Computed properties of InTl3C3 (P-6m2)

InTl3C3 was derived from InGa3C3 (P-6m2; itself a randomly generated crystal) by replacing Ga by Tl.

Structure relaxed by PBEsol in the program VASP. Relaxed separately: the machine-learned potential PET-MAD-S 1.6.

Computing times, on virtual CPUs of a shared server
Method | k-points | One run
PBEsol (VASP) | 12×12×4 | 3.2 min on 1 CPU
PET-MAD-S 1.6 | n/a | under 1 s on 1 CPU
One run is the wall time to compute the 7-atom cell from scratch, at fixed geometry with those k-points, plus any analysis of its bands, orbitals and charges, which differs between methods.

The density of states is a broadened average over interpolated bands, and can be 20% or more from the value at the Fermi level itself. The formation energy's elemental references include diamond-cubic C.

Formation energy (eV/atom): PBEsol gives 1.467, PET-MAD-S 1.6 gives 1.405
Volume per atom (Å³): PBEsol gives 19.42, PET-MAD-S 1.6 gives 20.00
Bulk modulus (GPa): PET-MAD-S 1.6 gives 68
Density of states at E_F (states/eV per atom): PBEsol gives 0.20

It has no band gap in PBEsol.

At 0 K, PET-MAD-S 1.6 finds no imaginary vibration in a supercell of 28 atoms. In PBEsol it is unstable against its elements.

{"space_group": "P-6m2 (No. 187)", "abc_angstrom": [3.87, 3.87, 10.478], "angles": [90, 90, 120], "sites": [["C", "2i", 0.6667, 0.3333, 0.3001], ["C", "1c", 0.3333, 0.6667, 0], ["Tl", "1a", 0, 0, 0], ["Tl", "2h", 0.3333, 0.6667, 0.247], ["In", "1f", 0.6667, 0.3333, 0.5]]}